Relaxed surfaces of K2BeF4 (Pnma)

Miller indices refer to the conventional cell with roughly a = 7.2 Å, b = 5.6 Å, c = 9.8 Å. A slab's termination, or an adsorbate's site, needn't be the most stable one. Unless it was free, the lattice is the bulk crystal's, which may come from another functional.

A (001) slab (8 Be, 32 F and 16 K atoms), relaxed in r2SCAN:
56
Lattice="5.6154 0 0 0 7.2851 0 0 0 33.9998" pbc="T T F"
K 1.404 3.353 7.878
F 2.943 1.375 8.24
F 5.48 1.375 8.24
F 4.212 3.535 8.745
Be 4.212 1.977 8.86
F 1.404 5.709 8.893
K 4.212 6.298 8.858
F 4.212 1.491 10.364
Be 1.404 5.311 10.386
K 1.404 1.114 10.548
F 1.404 3.775 10.547
F 0.147 5.921 11.072
F 2.66 5.921 11.072
K 4.212 3.773 11.527
K 4.212 0.13 12.674
F 0.139 2.281 13.089
F 2.669 2.281 13.089
K 1.404 4.79 13.632
F 1.404 0.172 13.694
Be 1.404 1.714 13.777
F 4.212 5.071 13.852
F 1.404 2.229 15.247
Be 4.212 5.584 15.322
F 4.212 7.124 15.395
K 4.212 2.498 15.465
F 2.95 5.018 16.018
F 5.473 5.018 16.018
K 1.404 7.176 16.42
K 1.404 3.533 17.58
F 2.95 1.375 17.982
F 5.473 1.375 17.982
K 4.212 6.141 18.535
F 4.212 3.482 18.604
Be 4.212 1.942 18.678
F 1.404 5.871 18.753
F 4.212 1.428 20.148
Be 1.404 5.357 20.223
F 1.404 3.814 20.306
K 1.404 1.147 20.368
F 0.139 5.923 20.911
F 2.669 5.923 20.911
K 4.212 3.773 21.326
K 4.212 0.131 22.473
F 0.147 2.279 22.927
F 2.66 2.279 22.927
F 1.404 0.133 23.452
K 1.404 4.756 23.451
Be 1.404 1.669 23.614
F 4.212 5.133 23.635
F 1.404 2.067 25.107
K 4.212 2.655 25.142
Be 4.212 5.619 25.139
F 4.212 7.177 25.254
F 2.943 5.018 25.76
F 5.48 5.018 25.76
K 1.404 6.995 26.122

A (111) slab (12 Be, 48 F and 24 K atoms), relaxed in r2SCAN:
84
Lattice="9.1981 0 0 3.4281 10.7635 0 0 0 27.7088" pbc="T T F"
F 9.822 3.057 7.87
K 10.45 5.719 8.117
K 3.033 2.419 8.162
F 2.717 7.983 8.507
F 9.455 8.546 8.66
K 3.945 10.325 8.755
F 3.282 0.144 9.155
F 3.314 4.743 9.172
Be 9.306 2.913 9.334
Be 10.741 8.31 9.445
F 8.255 1.784 9.494
F 5.822 8.57 9.488
K 5.894 0.411 9.562
F 4.889 2.855 9.848
F 8.808 4.315 9.808
F 5.695 5.285 9.928
Be 4.501 4.353 10.09
K 7.691 6.894 10.103
F 1.335 2.503 10.233
Be 6.414 9.789 10.208
F 11.169 9.525 10.332
F 10.496 7.092 10.399
K 4.051 7.277 10.976
F 7.668 9.469 11.039
F 5.292 10.335 11.146
F 4.029 4.448 11.578
K 6.941 3.732 11.739
K 10.606 4.806 11.71
K 3.353 1.792 11.902
K 8.847 0.626 11.993
F 6.252 1.008 12.061
F 8.511 6.134 12.555
F 6.104 6.879 12.625
K 9.713 8.742 12.576
F 9.024 3.002 13.253
F 3.263 9.074 13.26
F 2.472 6.691 13.366
Be 7.334 6.536 13.486
Be 5.856 1.109 13.554
K 5.905 9.4 13.57
F 4.63 0.202 13.83
F 5.423 2.575 13.832
F 1.433 1.1 13.877
F 2.226 3.473 13.879
K 4.38 5.039 14.138
Be 1 2.567 14.155
Be 2.951 7.903 14.223
F 7.812 7.748 14.343
F 7.022 5.365 14.449
F 7.03 0.674 14.456
K 9.77 5.697 15.133
F 4.181 7.56 15.084
F 10.972 8.304 15.154
F 9.802 2.667 15.647
K 7.208 3.049 15.716
K 3.503 1.883 15.807
K 8.877 9.633 15.999
K 12.541 10.707 15.97
F 6.256 9.991 16.13
F 4.993 4.104 16.563
F 2.616 4.97 16.67
K 6.234 7.162 16.732
F 8.987 7.347 17.31
F 8.314 4.914 17.376
F 5.521 1.172 17.476
Be 3.871 4.65 17.501
K 2.593 7.545 17.606
Be 5.784 10.086 17.619
F 4.59 9.154 17.781
F 1.968 0.82 17.861
F 10.675 10.123 17.901
K 10.161 3.264 18.147
F 7.8 1.892 18.215
F 4.462 5.869 18.221
Be 8.742 6.129 18.263
Be 6.748 0.763 18.375
F 6.97 9.696 18.537
F 3.575 3.532 18.554
K 6.34 4.114 18.954
F 10.028 5.893 19.049
F 7.567 6.455 19.201
K 3.823 1.256 19.547
K 9.033 8.719 19.592
F 6.232 0.619 19.839

A (210) slab (16 Be, 64 F and 32 K atoms), relaxed in r2SCAN:
112
Lattice="9.8017 0 0 0 13.3866 0 0 0 28.3704" pbc="T T F"
F 7.872 1.077 7.969
F 6.831 7.77 7.969
F 0.447 2.1 8.528
F 4.454 8.794 8.528
K 6.555 5.381 8.731
K 8.148 12.074 8.731
Be 8.793 1.869 8.919
Be 5.91 8.562 8.919
F 3.861 5.099 9.136
F 1.04 11.792 9.136
F 8.099 3.247 9.203
F 6.603 9.94 9.203
K 5.857 1.623 9.561
K 8.845 8.316 9.561
K 1.053 4.285 9.77
K 3.848 10.978 9.77
F 3.447 2.794 10.16
F 1.454 9.487 10.16
F 8.8 1.048 10.294
F 5.903 7.741 10.294
K 1.712 0.76 10.367
Be 4.06 4.206 10.36
K 3.189 7.453 10.367
Be 0.841 10.899 10.36
F 5.571 4.017 10.706
F 8.31 5.798 10.712
F 9.131 10.71 10.706
F 6.392 12.491 10.712
F 0.749 6.645 11.398
F 4.152 13.339 11.398
F 3.405 4.899 11.577
F 1.496 11.592 11.577
K 7.924 3.285 11.81
K 6.778 9.979 11.81
Be 9.08 6.453 11.882
Be 5.623 13.146 11.882
F 0.832 3.068 12.034
F 4.069 9.762 12.034
F 6.213 1.168 12.18
F 8.49 7.862 12.18
K 5.826 6.159 12.458
K 8.877 12.853 12.458
K 3.913 2.518 12.914
K 0.988 9.211 12.914
F 1.488 0.868 13.086
F 3.413 7.561 13.086
F 8.963 5.595 13.163
F 5.74 12.288 13.163
Be 0.76 2.217 13.315
Be 4.14 8.911 13.315
K 1.838 5.469 13.536
K 3.063 12.162 13.536
F 9.096 1.916 13.733
F 5.607 8.61 13.733
F 6.353 3.728 13.888
F 8.349 10.421 13.888
F 1.453 2.966 14.483
F 3.448 9.659 14.483
F 4.195 4.777 14.637
F 0.706 11.47 14.637
K 6.739 1.224 14.834
K 7.964 7.918 14.834
Be 5.661 4.476 15.055
Be 9.041 11.169 15.055
F 4.062 1.098 15.208
F 0.839 7.792 15.208
F 6.389 5.825 15.284
F 8.314 12.519 15.284
K 8.814 4.176 15.457
K 5.889 10.869 15.457
K 0.925 0.534 15.913
K 3.976 7.227 15.913
F 1.312 5.525 16.19
F 3.589 12.218 16.19
F 5.732 3.625 16.336
F 8.97 10.318 16.336
Be 4.179 0.24 16.489
Be 0.722 6.934 16.489
K 3.023 3.408 16.56
K 1.877 10.101 16.56
F 8.306 1.794 16.794
F 6.397 8.488 16.794
F 5.65 0.048 16.972
F 9.052 6.741 16.972
F 3.41 0.896 17.659
F 0.67 2.677 17.665
F 1.491 7.589 17.659
F 4.23 9.37 17.665
Be 8.961 2.487 18.01
K 6.612 5.934 18.003
Be 5.742 9.181 18.01
K 8.09 12.627 18.003
F 3.899 5.646 18.077
F 1.002 12.339 18.077
F 8.347 3.899 18.211
F 6.355 10.593 18.211
K 5.954 2.409 18.6
K 8.749 9.102 18.6
K 0.957 5.07 18.809
K 3.944 11.764 18.809
F 8.762 1.595 19.235
F 3.199 3.447 19.167
F 5.94 8.288 19.235
F 1.702 10.14 19.167
Be 3.892 4.824 19.451
Be 1.009 11.518 19.451
K 1.654 1.312 19.64
K 3.247 8.006 19.64
F 5.348 4.593 19.842
F 9.355 11.286 19.842
F 2.971 5.617 20.401
F 1.93 12.31 20.401

A (011) slab (12 Be, 48 F and 24 K atoms), relaxed in r2SCAN:
84
Lattice="7.2851 0 0 0 11.2962 0 0 0 29.5988" pbc="T T F"
K 3.767 0.46 7.92
K 7.161 6.108 7.92
F 6.087 3.958 8.389
F 4.84 9.606 8.389
F 6.001 1.453 8.465
F 4.927 7.102 8.465
Be 5.443 2.749 9.089
F 3.886 2.774 9.06
Be 5.485 8.397 9.089
F 7.041 8.422 9.06
F 1.595 0.085 9.23
F 2.048 5.733 9.23
K 1.171 2.841 9.342
K 2.471 8.489 9.342
K 4.68 5.439 10.531
K 6.248 11.087 10.531
F 5.907 2.772 10.581
F 5.021 8.42 10.581
Be 2.035 0.005 10.714
Be 1.607 5.653 10.714
F 0.069 5.625 10.771
F 3.574 11.273 10.771
F 2.192 4.37 11.366
F 1.45 10.018 11.366
F 1.435 1.227 11.474
F 2.207 6.876 11.474
K 3.785 2.3 12.098
K 7.142 7.948 12.098
K 0.077 3.331 12.68
K 3.566 8.98 12.68
F 5.005 4.386 13.233
F 5.923 10.034 13.233
F 5.925 1.249 13.296
F 5.002 6.897 13.296
F 3.824 0.024 13.999
K 1.152 0.084 14.017
Be 5.56 5.631 13.981
K 2.49 5.732 14.017
F 7.104 5.672 13.999
Be 5.367 11.28 13.981
F 2.261 2.932 14.16
F 1.382 8.58 14.16
F 5.024 5.573 15.439
F 5.903 11.221 15.439
F 0.181 2.833 15.6
K 4.795 2.773 15.582
Be 1.725 2.873 15.617
K 6.133 8.421 15.582
Be 1.918 8.521 15.617
F 3.462 8.481 15.6
F 2.283 1.608 16.303
F 1.36 7.256 16.303
F 2.28 4.119 16.366
F 1.362 9.767 16.366
K 7.208 5.173 16.919
K 3.719 10.821 16.919
K 0.143 0.557 17.5
K 3.5 6.205 17.5
F 5.078 1.629 18.124
F 5.85 7.277 18.124
F 5.093 4.135 18.233
F 5.835 9.783 18.233
F 7.217 2.879 18.827
F 3.711 8.528 18.827
Be 5.678 2.851 18.885
Be 5.25 8.499 18.885
F 2.264 0.085 19.017
F 1.378 5.733 19.017
K 2.605 3.066 19.067
K 1.037 8.714 19.067
K 4.814 0.016 20.257
K 6.114 5.664 20.257
F 5.237 2.772 20.369
F 5.69 8.42 20.369
F 0.244 0.082 20.539
Be 1.8 0.108 20.51
F 3.399 5.731 20.539
Be 1.842 5.756 20.51
F 2.359 1.403 21.134
F 1.284 7.051 21.134
F 1.198 4.546 21.21
F 2.445 10.195 21.21
K 0.124 2.397 21.679
K 3.518 8.045 21.679

A (010) slab (8 Be, 32 F and 16 K atoms), relaxed in r2SCAN:
56
Lattice="7.2851 0 0 0 9.8017 0 0 0 26.5072" pbc="T T F"
F 6.055 1.398 7.944
F 2.412 3.503 7.944
K 1.214 1.35 8.949
K 4.857 3.551 8.949
Be 5.436 0.659 9.113
Be 1.794 4.242 9.113
F 3.881 0.767 9.161
F 0.238 4.134 9.161
F 2.232 5.736 9.17
K 7.195 6.753 9.2
K 3.552 7.95 9.2
F 5.875 8.966 9.17
F 5.974 1.36 10.426
F 2.331 3.541 10.426
F 5.009 6.212 10.442
F 1.366 8.49 10.442
Be 5.567 5.64 11.775
F 7.106 5.78 11.806
F 3.464 8.923 11.806
Be 1.925 9.063 11.775
F 1.457 0.733 11.89
K 3.797 1.862 11.898
K 0.154 3.039 11.898
F 5.099 4.168 11.89
K 2.506 5.784 11.896
K 6.149 8.918 11.896
F 4.972 6.422 12.974
F 1.329 8.28 12.974
F 5.956 1.521 13.533
F 2.313 3.38 13.533
K 1.136 0.884 14.611
K 4.779 4.017 14.611
F 2.186 5.634 14.617
K 7.131 6.763 14.609
K 3.488 7.94 14.609
F 5.828 9.069 14.617
Be 5.36 0.739 14.733
F 3.821 0.879 14.701
F 0.179 4.022 14.701
Be 1.718 4.162 14.733
F 5.919 1.311 16.066
F 2.276 3.59 16.066
F 4.954 6.261 16.081
F 1.311 8.441 16.081
F 1.41 0.835 17.338
K 3.733 1.852 17.308
K 0.091 3.049 17.308
F 5.053 4.065 17.338
F 7.047 5.667 17.346
F 3.404 9.035 17.346
Be 5.491 5.56 17.395
Be 1.849 9.142 17.395
K 2.428 6.251 17.558
K 6.071 8.452 17.558
F 4.873 6.298 18.563
F 1.23 8.404 18.563

A (100) slab (8 Be, 32 F and 16 K atoms), relaxed in r2SCAN:
56
Lattice="5.6154 0 0 0 9.8017 0 0 0 30.3367" pbc="T T F"
K 1.409 2.958 7.847
F 1.481 5.542 8.091
F 4.884 2.116 8.923
K 1.475 8.436 9.044
F 2.579 1.055 9.08
F 4.63 9.354 9.14
Be 4.077 0.928 9.545
Be 1.497 5.558 9.616
F 1.543 4.083 10.144
F 0.247 6.248 10.218
F 2.724 6.31 10.189
K 4.276 4.152 10.529
F 4.134 1.061 11.107
K 1.356 1.802 11.359
K 4.296 7.993 11.449
F 1.405 8.936 11.644
K 1.45 5.811 12.674
F 2.968 3.392 12.932
F 5.488 3.384 12.915
F 4.241 5.56 12.914
Be 1.43 9.001 13.191
Be 4.233 4.106 13.475
F 1.414 0.667 13.715
F 0.173 8.299 13.748
F 2.717 8.327 13.714
K 4.21 0.919 13.928
F 4.249 4.068 15.01
K 1.418 3.01 15.059
K 4.226 6.788 15.226
F 1.441 5.731 15.275
K 1.403 8.88 16.356
F 2.981 1.5 16.536
F 5.525 1.471 16.571
F 4.222 9.132 16.569
Be 1.425 5.693 16.81
Be 4.238 0.797 17.094
F 1.434 4.238 17.371
F 0.16 6.406 17.353
F 2.68 6.415 17.369
K 4.258 3.987 17.611
F 4.213 0.862 18.64
K 1.488 1.806 18.836
K 4.164 7.996 18.926
F 1.326 8.738 19.178
K 1.469 5.646 19.755
F 5.532 3.488 20.096
F 3.055 3.55 20.067
F 4.351 5.715 20.141
Be 4.305 4.24 20.669
Be 1.269 8.871 20.739
F 1.822 0.444 21.145
K 4.282 1.362 21.241
F 5.387 8.744 21.205
F 2.076 7.683 21.362
F 4.288 4.256 22.194
K 4.217 6.841 22.438

A (102) slab (12 Be, 48 F and 24 K atoms), relaxed in r2SCAN:
84
Lattice="5.6154 0 0 0 17.5602 0 0 0 27.9834" pbc="T T F"
K 1.404 1.042 7.979
F 4.212 1.361 8.03
F 1.404 10.526 8.342
K 4.212 3.866 8.605
K 4.212 11.277 8.752
F 1.404 8.002 8.966
F 1.404 3.372 9.132
Be 1.404 9.462 9.429
Be 4.212 0.843 9.526
K 4.212 7.578 9.538
F 2.947 13.471 9.609
F 5.476 13.471 9.609
F 2.922 0.041 9.783
F 5.501 0.041 9.783
F 0.107 5.401 9.968
F 2.701 5.401 9.968
Be 1.404 4.582 10.152
F 0.128 9.665 10.34
F 2.68 9.665 10.34
K 1.404 15.41 10.317
F 4.212 2.086 10.474
Be 4.212 13.605 10.471
K 1.404 11.98 11.285
F 4.212 14.886 11.325
K 1.404 1.537 11.434
F 4.212 12.323 11.406
F 1.404 4.082 11.626
K 1.404 7.301 11.752
K 4.212 4.258 12.129
F 4.212 7.39 12.117
K 4.212 9.969 12.538
F 1.404 16.743 12.601
K 4.212 17.1 12.611
F 1.404 14.178 12.838
F 1.404 9.425 13.399
F 2.954 1.92 13.509
F 5.469 1.92 13.509
Be 4.212 6.939 13.614
Be 1.404 15.526 13.569
K 4.212 13.579 13.651
F 2.946 6.072 13.823
F 5.477 6.072 13.823
F 0.138 11.488 14.16
F 2.67 11.488 14.16
K 1.404 3.981 14.333
Be 4.212 2.035 14.414
Be 1.404 10.621 14.37
F 0.146 15.641 14.474
F 2.662 15.641 14.474
F 4.212 8.136 14.585
F 4.212 3.382 15.146
K 1.404 0.46 15.372
F 4.212 0.817 15.382
K 1.404 7.591 15.445
F 1.404 10.17 15.866
K 1.404 13.302 15.854
K 4.212 10.259 16.231
F 4.212 13.478 16.358
K 4.212 16.023 16.549
F 1.404 5.237 16.578
F 1.404 2.674 16.659
K 4.212 5.58 16.699
Be 1.404 3.955 17.513
F 1.404 15.474 17.509
F 2.936 7.895 17.643
F 5.488 7.895 17.643
K 4.212 2.15 17.666
Be 4.212 12.978 17.832
F 2.914 12.159 18.016
F 5.509 12.159 18.016
F 0.114 17.519 18.201
F 2.693 17.519 18.201
F 0.139 4.089 18.375
F 2.669 4.089 18.375
K 1.404 9.982 18.445
Be 1.404 16.717 18.458
Be 4.212 8.098 18.555
F 4.212 14.188 18.851
F 4.212 9.559 19.017
K 1.404 6.283 19.231
K 1.404 13.694 19.378
F 4.212 7.034 19.642
F 1.404 16.199 19.953
K 4.212 16.518 20.004

A (212) slab (16 Be, 64 F and 32 K atoms), relaxed in r2SCAN with the first 48 atoms held:
112
Lattice="12.2125 0 0 4.3457 12.6616 0 0 0 28.0042" pbc="T T F"
K 7.957 12.213 11.823
F 10.823 4.395 11.947
F 4.057 5.731 12.114
K 4.302 12.092 12.056
F 5.735 1.047 12.299
K 6.718 5.562 12.439
K 9.039 8.751 12.394
F 6.362 10.147 12.445
F 2.746 2.303 12.619
Be 9.926 5.503 12.553
F 13.812 5.378 12.792
Be 6.632 2.178 12.858
K 9.84 2.119 12.972
F 14.542 10.195 12.966
K 11.865 11.592 13.017
F 10.823 6.634 13.113
F 12.501 1.95 13.297
K 4.389 8.251 13.355
F 5.735 3.286 13.464
K 12.947 8.129 13.588
Be 1.783 1.747 13.687
F 9.051 4.916 13.679
F 2.017 0.227 13.872
F 7.484 1.576 14.015
F 9.074 11.086 13.989
F 14.542 12.434 14.132
F 7.507 7.745 14.325
Be 14.775 10.915 14.317
K 3.611 4.533 14.416
F 10.823 9.376 14.54
K 12.169 4.411 14.65
F 4.057 10.712 14.707
F 5.735 6.028 14.892
K 4.693 1.07 14.987
F 2.017 2.466 15.038
K 6.718 10.543 15.032
Be 9.926 10.483 15.146
F 2.746 7.284 15.212
F 13.812 10.359 15.385
Be 6.632 7.159 15.451
F 10.196 2.515 15.559
K 7.519 3.911 15.61
K 9.84 7.1 15.566
F 10.823 11.615 15.706
K 12.256 0.57 15.948
F 12.501 6.93 15.89
F 5.735 8.266 16.057
K 8.601 0.448 16.181
F 7.113 12.593 7.82
K 8.907 10.745 8.54
K 5.135 11.245 8.587
F 2.642 2.379 8.866
Be 2.875 0.888 9.031
F 9.012 1.33 8.982
F 11.82 10.561 9.232
F 15.153 12.128 9.398
F 4.34 0.685 9.598
F 10.261 8.625 9.742
K 6.855 0.414 9.933
Be 9.955 0.607 9.97
K 9.209 3.686 9.98
F 7.041 9.999 10.007
F 1.83 0.392 10.136
Be 11.049 9.803 10.314
F 2.223 5.143 10.401
K 14.255 9.886 10.398
F 10.872 1.708 10.591
K 11.975 6.69 10.682
F 4.627 9.75 10.684
K 13.09 2.93 10.82
K 4.214 3.277 10.759
F 10.069 10.839 10.976
Be 6.1 9.398 11.088
F 9.114 0.003 11.163
F 9.081 6.028 11.369
F 6.327 7.916 11.362
F 14.437 7.436 11.495
F 11.96 9.269 11.454
F 7.449 2.803 11.679
Be 2.562 5.929 11.684
Be 13.996 6.732 16.32
F 9.109 9.859 16.325
F 4.598 3.393 16.55
F 2.122 5.225 16.509
F 10.231 4.745 16.642
F 7.477 6.634 16.635
F 7.444 12.658 16.841
Be 10.458 3.263 16.916
F 6.489 1.822 17.028
K 12.344 9.384 17.246
K 3.468 9.732 17.184
F 11.931 2.912 17.32
K 4.583 5.972 17.323
F 5.686 10.954 17.414
K 2.304 2.776 17.607
F 14.335 7.518 17.604
Be 5.509 2.858 17.69
F 14.728 12.269 17.868
F 9.517 2.663 17.997
K 7.349 8.976 18.025
Be 6.603 12.054 18.034
K 9.703 12.247 18.071
F 6.297 4.036 18.262
F 12.218 11.976 18.407
F 1.406 0.534 18.606
F 4.738 2.101 18.772
F 7.546 11.332 19.022
Be 13.683 11.774 18.974
F 13.916 10.282 19.138
K 11.424 1.417 19.417
K 7.651 1.916 19.465
F 9.445 0.068 20.184
